Relaxed point defects in Sc2GeS4 (Pnma)

Each is one defect in a periodic cell, named by the atoms that it adds and removes. Nearby atoms may have rearranged, and its site needn't be the most stable one. Unless it was free, the lattice is the bulk crystal's, which may come from another functional.

Co in place of one Ge atom (CoGe11S48Sc24, charge -2, atomic moments summing to 1.1 μB), loosely relaxed in r2SCAN:
84
Lattice="0 -11.1556 0 -11.8687 0 0 0 0 -13.4515" pbc="T T T"
S -4.493 -8.348 -12.958
S -4.479 -4.631 -12.969
S -4.385 -0.93 -13.049
S -0.996 -8.205 -12.469
S -1.026 -4.579 -12.467
S -0.91 -0.989 -12.494
Sc -6.812 -0.918 -12.371
Sc -6.958 -8.388 -12.251
Sc -6.927 -4.589 -12.261
Sc -10.939 -6.487 -11.88
Sc -10.944 -2.772 -11.896
Sc -11.137 -10.122 -11.823
S -9.383 -4.622 -11.38
S -9.443 -8.372 -11.32
Ge -2.32 -2.728 -11.27
Ge -2.311 -6.495 -11.19
S -9.397 -0.844 -11.182
S -6.303 -10.249 -10.57
S -6.376 -2.697 -10.584
Ge -2.988 -10.21 -10.502
S -6.39 -6.479 -10.476
S -0.662 -10.224 -9.665
S -0.476 -6.482 -9.677
S -0.516 -2.76 -9.694
Co -7.527 -0.855 -9.7
Ge -9.258 -2.264 -9.06
Ge -8.23 -6.47 -8.96
S -3.492 -8.422 -8.844
S -3.512 -4.54 -8.84
S -3.56 -0.8 -8.813
Sc -5.306 -2.733 -8.363
Sc -5.446 -10.184 -8.258
Sc -5.049 -6.418 -8.263
Sc -0.998 -8.374 -7.879
Sc -1.071 -4.635 -7.9
Sc -1.094 -0.911 -7.889
S -6.941 -8.175 -7.655
S -6.939 -4.659 -7.684
S -7 -0.88 -7.572
S -10.446 -0.961 -7.277
S -10.423 -8.355 -7.211
S -10.473 -4.634 -7.201
S -1.446 -6.512 -6.262
S -1.461 -2.774 -6.251
S -1.402 -10.231 -6.224
S -4.924 -10.163 -5.677
S -4.872 -6.486 -5.653
S -4.925 -2.774 -5.696
Sc -10.829 -10.187 -5.592
Sc -10.871 -6.506 -5.59
Sc -10.911 -2.822 -5.566
Sc -6.777 -8.305 -5.12
Sc -6.772 -4.625 -5.138
Sc -6.72 -0.864 -5.129
S -8.412 -10.165 -4.468
S -8.412 -6.456 -4.517
S -8.43 -2.723 -4.486
Ge -3.51 -8.606 -4.319
Ge -3.511 -4.897 -4.336
Ge -3.511 -1.207 -4.339
S -11.356 -8.391 -3.788
S -11.373 -4.678 -3.786
S -11.321 -0.942 -3.814
S -5.429 -8.364 -2.919
S -5.437 -4.67 -2.938
S -5.416 -0.944 -2.927
Ge -9.311 -1.295 -2.517
Ge -9.423 -8.675 -2.388
Ge -9.456 -4.899 -2.337
S -2.439 -10.176 -2.241
S -2.479 -6.449 -2.209
S -2.447 -2.724 -2.241
Sc -0.849 -8.311 -1.575
Sc -0.855 -4.61 -1.613
Sc -0.791 -0.885 -1.598
Sc -4.901 -2.803 -1.17
Sc -4.882 -10.198 -1.148
Sc -4.948 -6.497 -1.114
S -10.797 -2.807 -1.076
S -10.9 -10.168 -0.976
S -10.867 -6.456 -1.034
S -7.343 -10.208 -0.508
S -7.342 -2.782 -0.523
S -7.364 -6.496 -0.429

Co in place of one Ge atom (CoGe11S48Sc24, atomic moments summing to 2.7 μB), loosely relaxed in r2SCAN:
84
Lattice="0 -11.1556 0 -11.8687 0 0 0 0 -13.4515" pbc="T T T"
S -4.376 -0.957 -13.015
S -4.49 -8.348 -12.934
S -4.479 -4.607 -12.929
S -0.997 -8.186 -12.467
S -1.026 -4.537 -12.504
S -0.938 -0.967 -12.51
Sc -6.815 -0.911 -12.423
Sc -6.959 -8.382 -12.249
Sc -6.948 -4.588 -12.235
Sc -10.932 -2.75 -12.046
Sc -10.935 -6.472 -11.891
Sc -11.091 -10.088 -11.844
Ge -2.358 -2.678 -11.45
S -9.43 -8.332 -11.3
S -9.417 -4.577 -11.292
S -9.438 -0.832 -11.311
Ge -2.322 -6.494 -11.191
S -6.433 -10.281 -10.527
Ge -2.869 -10.211 -10.536
S -6.371 -6.49 -10.471
S -6.468 -2.663 -10.527
S -0.609 -10.216 -9.663
S -0.473 -6.45 -9.687
S -0.336 -2.739 -9.655
Co -7.75 -0.895 -9.745
Ge -8.202 -6.532 -8.967
S -3.481 -8.419 -8.879
S -3.49 -4.537 -8.878
Ge -9.86 -2.784 -8.789
S -3.531 -0.808 -8.844
Sc -5.253 -2.776 -8.314
Sc -5.361 -10.16 -8.246
Sc -5.034 -6.418 -8.238
Sc -0.979 -8.35 -7.893
Sc -1.106 -4.622 -7.914
Sc -1.093 -0.882 -7.869
S -6.91 -4.68 -7.667
S -6.899 -8.192 -7.645
S -6.983 -0.896 -7.607
S -10.401 -8.349 -7.212
S -10.433 -4.558 -7.244
S -10.433 -0.976 -7.238
S -1.399 -6.483 -6.269
S -1.47 -2.767 -6.26
S -1.396 -10.196 -6.23
S -4.935 -10.177 -5.675
S -4.941 -2.748 -5.688
Sc -10.834 -10.168 -5.575
Sc -10.843 -6.542 -5.573
S -4.843 -6.502 -5.625
Sc -10.95 -2.77 -5.495
Sc -6.76 -8.316 -5.1
Sc -6.73 -4.616 -5.135
Sc -6.746 -0.87 -5.098
S -8.415 -10.162 -4.461
S -8.407 -6.441 -4.515
S -8.438 -2.727 -4.485
Ge -3.506 -8.599 -4.305
Ge -3.455 -4.944 -4.268
Ge -3.508 -1.203 -4.326
S -11.345 -8.371 -3.798
S -11.358 -4.697 -3.821
S -11.324 -0.9 -3.805
S -5.417 -8.365 -2.897
S -5.421 -4.68 -2.923
S -5.417 -0.934 -2.918
Ge -9.294 -1.28 -2.517
Ge -9.411 -8.674 -2.376
Ge -9.395 -4.952 -2.411
S -2.445 -2.72 -2.255
S -2.433 -10.162 -2.244
S -2.48 -6.439 -2.226
Sc -0.839 -8.303 -1.566
Sc -0.833 -4.597 -1.641
Sc -0.802 -0.872 -1.615
Sc -4.897 -2.815 -1.18
Sc -4.846 -10.19 -1.138
Sc -4.934 -6.49 -1.092
S -10.858 -6.445 -1.05
S -10.8 -2.786 -1.145
S -10.899 -10.152 -0.989
S -7.315 -10.203 -0.524
S -7.344 -2.79 -0.521
S -7.365 -6.476 -0.408

Co in place of one Ge atom (CoGe11S48Sc24, charge +2, atomic moments summing to 2.7 μB), loosely relaxed in r2SCAN:
84
Lattice="0 -11.1556 0 -11.8687 0 0 0 0 -13.4515" pbc="T T T"
S -4.525 -8.445 -12.871
S -4.479 -4.716 -12.94
S -4.507 -0.992 -12.892
S -0.997 -8.279 -12.474
S -0.983 -4.604 -12.505
S -1 -0.87 -12.492
Sc -6.923 -4.747 -12.268
Sc -6.992 -8.462 -12.208
Sc -6.948 -1.01 -12.225
Sc -11.055 -10.144 -11.893
Sc -11.019 -6.446 -11.908
Sc -11.08 -2.761 -11.926
S -9.45 -8.302 -11.188
Ge -2.432 -6.066 -11.078
S -9.378 -4.567 -11.128
Ge -2.508 -2.271 -11.058
S -9.475 -0.921 -11.149
Ge -2.515 -9.732 -11.014
S -6.475 -6.629 -10.463
S -6.371 -2.928 -10.477
S -6.871 -10.464 -10.245
S -0.524 -10.095 -9.724
S -0.492 -6.397 -9.721
S -0.524 -2.69 -9.74
Ge -8.321 -3.31 -9.195
Ge -8.479 -7.058 -9.104
S -3.458 -0.912 -9.051
Co -8.514 -0.6 -9.104
S -3.486 -8.432 -9.01
S -3.434 -4.682 -9.008
Sc -5.242 -10.253 -8.296
Sc -5.102 -6.539 -8.327
Sc -5.008 -2.835 -8.279
Sc -0.995 -0.833 -7.984
Sc -1.014 -8.266 -7.914
Sc -0.98 -4.556 -7.925
S -6.888 -8.322 -7.669
S -6.907 -4.621 -7.716
S -6.836 -1.04 -7.603
S -10.276 -0.789 -7.416
S -10.411 -8.258 -7.277
S -10.373 -4.563 -7.286
S -1.347 -10.167 -6.301
S -1.424 -6.405 -6.289
S -1.349 -2.659 -6.316
S -4.912 -10.24 -5.682
S -4.95 -6.442 -5.721
S -4.862 -2.833 -5.663
Sc -10.772 -2.703 -5.663
Sc -10.773 -10.116 -5.644
Sc -10.85 -6.422 -5.609
Sc -6.739 -8.347 -5.118
Sc -6.815 -4.635 -5.099
Sc -6.748 -0.903 -5.034
S -8.382 -10.199 -4.496
S -8.42 -6.507 -4.484
S -8.405 -2.754 -4.481
Ge -3.597 -4.901 -4.36
Ge -3.451 -8.721 -4.21
Ge -3.457 -1.25 -4.239
S -11.356 -0.853 -3.872
S -11.38 -8.299 -3.838
S -11.376 -4.555 -3.85
S -5.425 -8.435 -2.901
S -5.475 -4.723 -2.899
S -5.415 -0.99 -2.88
Ge -9.428 -8.203 -2.483
Ge -9.47 -4.513 -2.422
Ge -9.458 -0.791 -2.44
S -2.5 -10.178 -2.234
S -2.474 -6.497 -2.2
S -2.488 -2.729 -2.228
Sc -0.86 -4.622 -1.656
Sc -0.824 -8.327 -1.606
Sc -0.826 -0.883 -1.632
Sc -4.952 -10.275 -1.078
Sc -4.922 -6.585 -1.105
S -10.831 -6.454 -1.073
Sc -4.946 -2.854 -1.108
S -10.85 -2.74 -1.066
S -10.852 -10.198 -1.04
S -7.38 -10.315 -0.396
S -7.379 -6.622 -0.417
S -7.383 -2.866 -0.411

Co in place of one Ge atom (CoGe11S48Sc24, charge +3), loosely relaxed in HSE06:
84
Lattice="0 -11.1556 0 -11.8687 0 0 0 0 -13.4515" pbc="T T T"
S -4.443 -8.299 -12.977
S -4.567 -0.877 -12.852
S -4.502 -4.538 -12.825
S -0.942 -4.626 -12.487
Sc -6.89 -8.257 -12.445
S -1.03 -8.287 -12.425
S -1.025 -0.854 -12.407
Sc -7.054 -0.879 -12.315
Sc -6.918 -4.568 -12.136
Sc -11.066 -6.437 -11.884
Sc -11.084 -2.699 -11.897
Sc -11.082 -10.215 -11.836
S -9.39 -8.293 -11.508
Ge -2.355 -6.264 -11.232
S -9.485 -0.909 -11.079
Ge -2.602 -2.393 -10.967
Ge -2.535 -9.819 -10.947
S -9.386 -4.556 -10.919
S -6.278 -10.123 -10.591
S -6.51 -6.671 -10.455
S -6.742 -2.416 -10.242
S -0.525 -10.082 -9.667
S -0.508 -6.436 -9.694
S -0.554 -2.694 -9.712
Ge -8.592 -7.523 -9.379
S -7.663 -9.916 -9.08
S -3.473 -4.574 -9.027
Co -8.434 -1.267 -9.014
S -3.445 -0.962 -8.948
S -3.545 -8.437 -8.83
Ge -8.785 -3.6 -8.838
Sc -5.004 -6.393 -8.495
Sc -5.169 -10.4 -8.299
Sc -5.12 -2.808 -8.193
Sc -1.054 -4.537 -7.968
Sc -0.988 -8.289 -7.855
Sc -0.94 -0.855 -7.95
S -6.975 -4.685 -7.784
S -6.851 -1.169 -7.465
S -10.35 -4.524 -7.372
S -10.223 -0.879 -7.41
S -10.359 -8.293 -7.184
S -1.329 -10.2 -6.269
S -1.357 -6.364 -6.285
S -1.313 -2.692 -6.285
S -5.238 -6.717 -5.95
S -5.168 -10.01 -5.777
Sc -10.773 -10.173 -5.603
S -4.827 -2.84 -5.62
Sc -10.777 -2.665 -5.606
Sc -10.831 -6.487 -5.533
Sc -6.644 -4.61 -5.194
Sc -6.626 -0.938 -4.988
Sc -6.894 -8.347 -4.764
Ge -3.715 -8.279 -4.701
S -8.351 -2.81 -4.505
S -8.412 -10.312 -4.415
S -8.422 -6.349 -4.442
Ge -3.324 -4.387 -4.094
S -11.264 -4.54 -3.872
Ge -3.132 -0.839 -3.907
S -11.36 -8.323 -3.794
S -11.343 -0.859 -3.822
S -5.338 -8.271 -2.904
S -5.384 -4.6 -2.914
S -5.296 -0.875 -2.857
Ge -9.138 -4.485 -2.727
Ge -9.395 -0.715 -2.436
Ge -9.536 -8.229 -2.253
S -2.478 -2.727 -2.251
S -2.434 -10.279 -2.151
S -2.411 -6.35 -2.12
Sc -0.902 -8.28 -1.601
Sc -0.66 -4.621 -1.595
Sc -0.721 -0.895 -1.476
Sc -4.885 -10.197 -1.087
Sc -4.848 -6.374 -1.086
Sc -4.968 -2.734 -1.05
S -10.831 -10.159 -1.001
S -10.864 -6.543 -1.011
S -10.851 -2.717 -0.987
S -7.352 -10.175 -0.524
S -7.324 -6.315 -0.433
S -7.394 -2.794 -0.384

Co in place of one Ge atom (CoGe11S48Sc24, charge +1), loosely relaxed in HSE06:
84
Lattice="0 -11.1556 0 -11.8687 0 0 0 0 -13.4515" pbc="T T T"
S -4.477 -4.695 -12.953
S -4.541 -8.433 -12.888
S -4.541 -0.971 -12.907
S -0.987 -8.283 -12.466
S -0.941 -4.624 -12.496
S -1.009 -0.882 -12.491
Sc -6.895 -4.738 -12.275
Sc -6.993 -8.46 -12.22
Sc -6.98 -0.978 -12.238
Sc -11.074 -10.155 -11.896
Sc -11.061 -6.482 -11.912
Sc -11.104 -2.707 -11.918
S -9.452 -8.286 -11.222
Ge -2.441 -6.102 -11.067
S -9.517 -0.906 -11.134
Ge -2.563 -9.782 -10.968
S -9.329 -4.467 -10.979
Ge -2.569 -2.328 -11.04
S -6.489 -6.622 -10.476
S -6.303 -2.887 -10.495
S -6.92 -10.54 -10.213
S -0.531 -10.092 -9.722
S -0.491 -6.405 -9.708
S -0.561 -2.714 -9.744
Ge -8.215 -3.225 -9.285
Ge -8.516 -7.031 -9.121
Co -8.466 -0.864 -9.094
S -3.493 -8.414 -8.96
S -3.457 -4.658 -8.95
S -3.458 -0.89 -9.005
Sc -5.12 -6.524 -8.355
Sc -5.283 -10.238 -8.3
Sc -4.999 -2.786 -8.215
Sc -0.954 -0.856 -8.022
Sc -0.997 -8.292 -7.904
Sc -0.983 -4.567 -7.917
S -6.997 -4.53 -7.774
S -6.899 -8.293 -7.692
S -6.848 -1.019 -7.582
S -10.199 -0.893 -7.495
S -10.397 -8.27 -7.277
S -10.378 -4.586 -7.29
S -1.28 -10.213 -6.314
S -1.415 -6.424 -6.291
S -1.326 -2.655 -6.321
S -5.018 -6.37 -5.759
S -4.918 -10.208 -5.687
Sc -10.718 -10.146 -5.679
Sc -10.761 -2.735 -5.673
Sc -10.853 -6.439 -5.613
S -4.873 -2.826 -5.621
Sc -6.727 -8.317 -5.141
Sc -6.835 -4.605 -5.094
Sc -6.737 -0.872 -5.043
S -8.371 -10.175 -4.493
S -8.425 -6.487 -4.479
S -8.41 -2.728 -4.47
Ge -3.603 -4.859 -4.382
Ge -3.415 -8.718 -4.196
Ge -3.427 -1.229 -4.219
S -11.358 -8.337 -3.85
S -11.367 -4.563 -3.851
S -11.337 -0.86 -3.89
S -5.41 -8.416 -2.918
S -5.48 -4.71 -2.908
S -5.404 -0.979 -2.886
Ge -9.426 -8.258 -2.476
Ge -9.455 -4.556 -2.437
Ge -9.453 -0.846 -2.445
S -2.497 -10.182 -2.226
S -2.466 -6.509 -2.166
S -2.491 -2.732 -2.212
Sc -0.815 -8.324 -1.597
Sc -0.858 -4.635 -1.645
Sc -0.817 -0.891 -1.625
Sc -4.968 -10.262 -1.085
Sc -4.929 -6.575 -1.11
S -10.832 -6.463 -1.073
Sc -4.964 -2.832 -1.11
S -10.858 -2.748 -1.073
S -10.86 -10.208 -1.05
S -7.395 -10.294 -0.416
S -7.378 -6.597 -0.407
S -7.397 -2.861 -0.402

Co in place of one Ge atom (CoGe11S48Sc24, atomic moments summing to 2.8 μB), loosely relaxed in HSE06:
84
Lattice="0 -11.1556 0 -11.8687 0 0 0 0 -13.4515" pbc="T T T"
S -4.359 -0.957 -13.02
S -4.487 -8.341 -12.936
S -4.473 -4.599 -12.929
S -1 -8.178 -12.466
S -1.038 -4.534 -12.506
S -0.944 -0.978 -12.525
Sc -6.785 -0.909 -12.402
Sc -6.952 -8.38 -12.255
Sc -6.945 -4.579 -12.231
Sc -10.944 -2.754 -12.074
Sc -10.937 -6.471 -11.908
Sc -11.107 -10.081 -11.849
Ge -2.393 -2.671 -11.487
S -9.453 -0.826 -11.367
S -9.432 -8.325 -11.328
S -9.431 -4.573 -11.296
Ge -2.333 -6.497 -11.183
S -6.399 -10.273 -10.522
Ge -2.894 -10.213 -10.547
S -6.368 -6.49 -10.472
S -6.478 -2.662 -10.516
S -0.623 -10.217 -9.672
S -0.477 -6.45 -9.694
S -0.347 -2.744 -9.666
Co -7.799 -0.865 -9.725
Ge -8.202 -6.539 -8.986
S -3.47 -8.404 -8.868
S -3.497 -4.55 -8.897
Ge -9.895 -2.818 -8.8
S -3.524 -0.802 -8.832
Sc -5.238 -2.779 -8.312
Sc -5.334 -10.148 -8.224
Sc -5.037 -6.414 -8.22
Sc -0.969 -8.351 -7.9
Sc -1.121 -4.622 -7.922
Sc -1.086 -0.881 -7.878
S -6.895 -4.683 -7.665
S -6.885 -8.184 -7.64
S -6.939 -0.9 -7.599
S -10.406 -8.35 -7.197
S -10.453 -4.561 -7.244
S -10.449 -0.986 -7.225
S -1.402 -6.477 -6.271
S -1.475 -2.767 -6.261
S -1.384 -10.195 -6.233
S -4.946 -10.169 -5.653
S -4.947 -2.747 -5.675
Sc -10.834 -10.174 -5.563
Sc -10.854 -6.554 -5.558
S -4.851 -6.493 -5.607
Sc -10.961 -2.765 -5.493
Sc -6.75 -8.31 -5.099
Sc -6.715 -4.621 -5.133
Sc -6.735 -0.874 -5.086
S -8.411 -10.17 -4.452
S -8.406 -6.443 -4.509
S -8.44 -2.734 -4.489
Ge -3.49 -8.595 -4.29
Ge -3.489 -1.21 -4.31
Ge -3.436 -4.946 -4.249
S -11.341 -8.382 -3.785
S -11.353 -4.701 -3.821
S -11.312 -0.896 -3.794
S -5.412 -8.359 -2.898
S -5.413 -4.679 -2.922
S -5.407 -0.931 -2.914
Ge -9.276 -1.293 -2.517
Ge -9.399 -8.694 -2.381
Ge -9.384 -4.964 -2.42
S -2.451 -2.728 -2.262
S -2.438 -10.166 -2.244
S -2.486 -6.448 -2.226
Sc -0.838 -8.307 -1.562
Sc -0.833 -4.602 -1.643
Sc -0.803 -0.878 -1.617
S -10.823 -2.792 -1.161
Sc -4.896 -2.813 -1.182
Sc -4.842 -10.179 -1.141
Sc -4.94 -6.487 -1.088
S -10.874 -6.439 -1.063
S -10.922 -10.15 -0.99
S -7.295 -10.203 -0.519
S -7.335 -2.778 -0.516
S -7.361 -6.465 -0.413

Co in place of one Ge atom (CoGe11S48Sc24, charge -1, atomic moments summing to 2 μB), relaxed in HSE06:
84
Lattice="0 -11.1556 0 -11.8687 0 0 0 0 -13.4515" pbc="T T T"
S -4.5 -4.625 -12.952
S -4.486 -8.343 -12.935
S -4.513 -0.901 -12.91
S -0.997 -8.334 -12.49
S -0.987 -4.712 -12.517
S -1.016 -1.015 -12.465
Sc -6.946 -4.617 -12.269
Sc -6.915 -8.381 -12.218
Sc -6.975 -0.865 -12.204
Sc -10.991 -6.515 -11.966
Sc -11.075 -10.307 -11.894
Sc -11.003 -2.806 -11.921
Ge -2.3 -6.473 -11.267
S -9.403 -4.69 -11.307
S -9.47 -0.969 -11.316
S -9.444 -8.398 -11.241
Ge -2.457 -2.605 -11.027
Ge -2.69 -10.115 -10.757
S -6.403 -6.465 -10.477
S -6.657 -10.176 -10.4
S -6.38 -2.76 -10.449
S -0.549 -10.267 -9.7
S -0.465 -6.545 -9.733
S -0.493 -2.82 -9.703
Ge -8.42 -6.435 -9.223
Co -8.587 -8.979 -9.11
Ge -8.225 -2.663 -8.955
S -3.44 -0.919 -9.006
S -3.476 -8.484 -8.909
S -3.441 -4.679 -8.903
Sc -5.312 -10.259 -8.328
Sc -5.064 -6.5 -8.269
Sc -5.015 -2.845 -8.222
Sc -0.985 -8.434 -7.939
Sc -0.989 -4.709 -7.922
Sc -0.975 -0.985 -7.896
S -6.874 -8.283 -7.654
S -6.859 -4.614 -7.668
S -6.857 -1.078 -7.63
S -10.348 -8.484 -7.331
S -10.411 -4.712 -7.225
S -10.408 -1.022 -7.219
S -1.384 -10.274 -6.28
S -1.376 -6.596 -6.298
S -1.432 -2.852 -6.282
S -4.954 -10.251 -5.699
S -4.896 -6.505 -5.653
Sc -10.824 -10.323 -5.616
Sc -10.812 -6.589 -5.644
Sc -10.871 -2.866 -5.592
S -4.864 -2.782 -5.605
Sc -6.73 -8.372 -5.11
Sc -6.725 -4.629 -5.111
Sc -6.753 -0.933 -5.089
S -8.4 -10.225 -4.5
S -8.392 -6.507 -4.496
S -8.409 -2.8 -4.486
Ge -3.463 -8.046 -4.26
Ge -3.499 -0.626 -4.282
Ge -3.455 -4.33 -4.238
S -11.354 -8.474 -3.84
S -11.35 -4.777 -3.832
S -11.368 -1.024 -3.801
S -5.417 -8.331 -2.91
S -5.427 -4.603 -2.9
S -5.428 -0.882 -2.896
Ge -9.383 -5.034 -2.477
Ge -9.425 -8.723 -2.448
Ge -9.43 -1.311 -2.426
S -2.476 -10.291 -2.204
S -2.483 -6.58 -2.219
S -2.486 -2.855 -2.212
Sc -0.833 -8.44 -1.601
Sc -0.82 -4.73 -1.635
Sc -0.842 -1.005 -1.575
Sc -4.931 -10.209 -1.087
S -10.839 -6.595 -1.108
Sc -4.959 -6.488 -1.104
S -10.879 -2.871 -1.078
Sc -4.958 -2.754 -1.086
S -10.896 -10.289 -1.038
S -7.361 -10.194 -0.442
S -7.375 -6.505 -0.424
S -7.377 -2.743 -0.423

Co in place of one Ge atom (CoGe11S48Sc24, charge -2, atomic moments summing to 1.2 μB), relaxed in HSE06:
84
Lattice="0 -11.1556 0 -11.8687 0 0 0 0 -13.4515" pbc="T T T"
S -4.378 -0.927 -13.056
S -4.492 -8.343 -12.967
S -4.473 -4.631 -12.979
S -1 -8.201 -12.472
S -1.031 -4.576 -12.463
S -0.918 -1 -12.499
Sc -6.955 -8.382 -12.253
Sc -6.918 -4.588 -12.26
Sc -6.78 -0.912 -12.341
Sc -10.94 -6.487 -11.903
Sc -10.953 -2.773 -11.88
Sc -11.152 -10.124 -11.831
S -9.449 -8.37 -11.35
S -9.381 -4.634 -11.401
Ge -2.347 -2.722 -11.272
Ge -2.314 -6.494 -11.188
S -9.406 -0.826 -11.232
S -6.225 -10.227 -10.572
S -6.371 -2.703 -10.569
Ge -3.009 -10.208 -10.526
S -6.386 -6.481 -10.475
S -0.681 -10.224 -9.675
S -0.476 -6.485 -9.685
S -0.548 -2.76 -9.7
Co -7.563 -0.787 -9.701
Ge -9.334 -2.267 -9.117
Ge -8.231 -6.472 -8.982
S -3.488 -8.418 -8.826
S -3.513 -4.552 -8.847
S -3.556 -0.799 -8.805
Sc -5.284 -2.745 -8.357
Sc -5.418 -10.184 -8.233
Sc -5.054 -6.419 -8.243
Sc -0.994 -8.375 -7.882
Sc -1.073 -4.64 -7.903
Sc -1.097 -0.906 -7.891
S -6.918 -4.672 -7.68
S -6.926 -8.174 -7.648
S -6.953 -0.896 -7.558
S -10.468 -0.971 -7.277
S -10.431 -8.358 -7.201
S -10.48 -4.63 -7.207
S -1.444 -6.511 -6.26
S -1.467 -2.776 -6.252
S -1.391 -10.227 -6.221
S -4.933 -10.156 -5.653
S -4.928 -2.778 -5.678
Sc -10.832 -10.194 -5.585
Sc -10.875 -6.506 -5.589
S -4.878 -6.48 -5.63
Sc -10.922 -2.822 -5.57
Sc -6.769 -8.303 -5.117
Sc -6.759 -4.629 -5.137
Sc -6.713 -0.868 -5.112
S -8.413 -10.173 -4.462
S -8.408 -6.458 -4.505
S -8.433 -2.728 -4.493
Ge -3.495 -8.601 -4.302
Ge -3.494 -4.899 -4.314
Ge -3.49 -1.213 -4.32
S -11.35 -8.397 -3.786
S -11.379 -4.681 -3.789
S -11.315 -0.944 -3.806
S -5.424 -8.361 -2.917
S -5.431 -4.665 -2.938
S -5.409 -0.942 -2.928
Ge -9.305 -1.312 -2.511
Ge -9.415 -8.688 -2.394
Ge -9.457 -4.902 -2.349
S -2.452 -2.725 -2.255
S -2.446 -10.181 -2.245
S -2.481 -6.456 -2.22
Sc -0.848 -8.316 -1.577
Sc -0.856 -4.61 -1.609
Sc -0.789 -0.892 -1.592
Sc -4.903 -2.801 -1.167
Sc -4.885 -10.194 -1.149
S -10.885 -6.451 -1.054
Sc -4.953 -6.492 -1.114
S -10.819 -2.815 -1.074
S -10.92 -10.164 -0.981
S -7.33 -10.208 -0.492
S -7.335 -2.768 -0.508
S -7.362 -6.489 -0.435

Co in place of one Ge atom (CoGe11S48Sc24, charge -3), relaxed in HSE06:
84
Lattice="0 -11.1556 0 -11.8687 0 0 0 0 -13.4515" pbc="T T T"
S -4.378 -0.93 -13.069
S -4.486 -8.363 -12.958
S -4.464 -4.639 -12.998
S -0.986 -8.202 -12.466
S -0.892 -1.013 -12.513
S -1.022 -4.561 -12.448
Sc -6.916 -4.601 -12.282
Sc -6.808 -0.941 -12.333
Sc -6.942 -8.418 -12.226
Sc -10.945 -6.49 -11.895
Sc -11.144 -10.139 -11.805
Sc -10.915 -2.737 -11.845
S -9.37 -4.634 -11.414
S -9.441 -8.366 -11.342
Ge -2.32 -2.729 -11.265
Ge -2.323 -6.489 -11.157
S -9.347 -0.809 -11.199
S -6.166 -10.314 -10.563
S -6.314 -2.736 -10.635
Ge -3.162 -10.232 -10.508
S -6.396 -6.487 -10.473
S -0.711 -10.22 -9.693
S -0.475 -6.475 -9.677
S -0.52 -2.755 -9.696
Co -7.293 -1.014 -9.647
Ge -9.114 -2.277 -9.177
Ge -8.243 -6.451 -8.976
S -3.524 -4.524 -8.856
S -3.505 -8.391 -8.844
S -3.576 -0.773 -8.753
Sc -5.402 -2.64 -8.363
Sc -5.056 -6.381 -8.255
Sc -5.476 -10.18 -8.21
Sc -1.001 -8.387 -7.898
Sc -1.097 -4.629 -7.9
Sc -1.068 -0.889 -7.909
S -6.956 -4.657 -7.683
S -6.936 -8.149 -7.645
S -7.074 -0.796 -7.538
S -10.457 -0.971 -7.264
S -10.439 -8.356 -7.205
S -10.499 -4.641 -7.195
S -1.458 -6.518 -6.27
S -1.47 -2.757 -6.259
S -1.391 -10.223 -6.22
S -4.933 -2.784 -5.69
Sc -10.828 -10.203 -5.597
S -4.917 -10.165 -5.639
Sc -10.892 -6.511 -5.588
S -4.89 -6.461 -5.645
Sc -10.926 -2.814 -5.582
Sc -6.712 -0.885 -5.172
Sc -6.769 -8.302 -5.126
Sc -6.789 -4.644 -5.14
S -8.407 -6.478 -4.538
S -8.442 -2.729 -4.492
S -8.418 -10.168 -4.442
Ge -3.543 -4.833 -4.368
Ge -3.469 -8.599 -4.268
Ge -3.531 -1.166 -4.338
S -11.348 -8.399 -3.78
S -11.398 -4.675 -3.782
S -11.32 -0.945 -3.804
S -5.422 -8.365 -2.921
S -5.443 -4.671 -2.941
S -5.43 -0.938 -2.931
Ge -9.296 -1.3 -2.532
Ge -9.386 -8.713 -2.428
Ge -9.515 -4.833 -2.297
S -2.441 -10.17 -2.246
S -2.479 -6.473 -2.204
S -2.449 -2.723 -2.247
Sc -0.829 -8.306 -1.559
Sc -0.885 -4.617 -1.599
Sc -0.788 -0.893 -1.601
Sc -4.903 -2.797 -1.178
Sc -4.894 -10.206 -1.15
Sc -4.951 -6.512 -1.11
S -10.8 -2.831 -1.071
S -10.913 -10.173 -0.981
S -10.903 -6.424 -1.033
S -7.33 -10.212 -0.488
S -7.338 -2.786 -0.539
S -7.351 -6.531 -0.424
